Relaxed point defects in Ba2CaOsO6 (Fm-3m)

Each is one defect in a periodic cell, named by the atoms that it adds and removes. Nearby atoms may have rearranged, and its site needn't be the most stable one. Unless it was free, the lattice is the bulk crystal's, which may come from another functional.

One O vacancy (Ba12Ca6O35Os6, net moment 0.8 μB), relaxed in PBEsol:
59
Lattice="4.1525 8.305 -4.1525 -4.1525 -4.1525 -8.305 -4.1525 8.305 4.1525" pbc="T T T"
O -0.105 4.243 -10.55
Ba -2.105 2.071 -10.331
Ba -2.171 6.267 -10.253
O -1.921 0.103 -8.364
O -3.532 -2.365 -8.268
Ca -4.133 -0.057 -8.309
Ca -0.017 4.16 -8.308
O 0.038 6.397 -8.265
O -1.944 8.237 -8.341
Os -0.03 8.319 -8.294
O -3.9 10.639 -8.287
O -2.26 4.15 -8.159
O -4.36 4.153 -6.379
O -0.069 8.336 -6.373
Ba 2.038 6.168 -6.279
Ba -2.083 2.075 -6.244
Ba -2.09 6.239 -6.226
O -4.129 -0.02 -6.068
O 0.034 4.191 -6.069
O -4.103 8.319 -6.068
Ba -2.081 10.287 -6.119
O 2.252 8.025 -4.265
O -4.281 1.953 -4.157
O 0.038 2.25 -4.199
O -1.963 4.097 -4.205
Ca -4.135 4.176 -4.177
Os -0.017 4.162 -4.159
O -4.247 6.386 -4.157
O -0.007 10.508 -4.156
Os -0.007 12.43 -4.164
O -1.931 12.454 -4.172
O -2.244 0.077 -4.088
O -0.089 6.063 -4.115
Os -4.172 8.311 -4.141
O -2.247 8.264 -4.083
Ca -0.005 8.282 -4.136
O -4.114 10.233 -4.143
Ba -2.187 2.127 -2.197
O -0.064 4.097 -2.237
O -4.234 8.307 -2.224
O -0.016 12.453 -2.237
Ba -2.086 6.22 -2.067
Ba -2.092 10.385 -2.086
O -4.203 4.138 -1.952
Ba -6.189 6.328 -1.909
O 0.133 8.3 -1.913
O -1.926 8.302 -0.155
Os -0.071 0.07 -0.006
O -2.219 4.059 -0.009
O -4.123 6.061 0.006
O -0.024 6.362 -0.005
Ca -4.143 8.323 0.019
Os -0.023 8.296 0.001
O -0.015 10.237 -0.008
O -2.238 12.549 0.044
Ca -0.004 12.517 -0.001
Ba -2.033 10.487 1.937
Ba -2.067 6.132 1.97
O -3.965 8.394 2.255
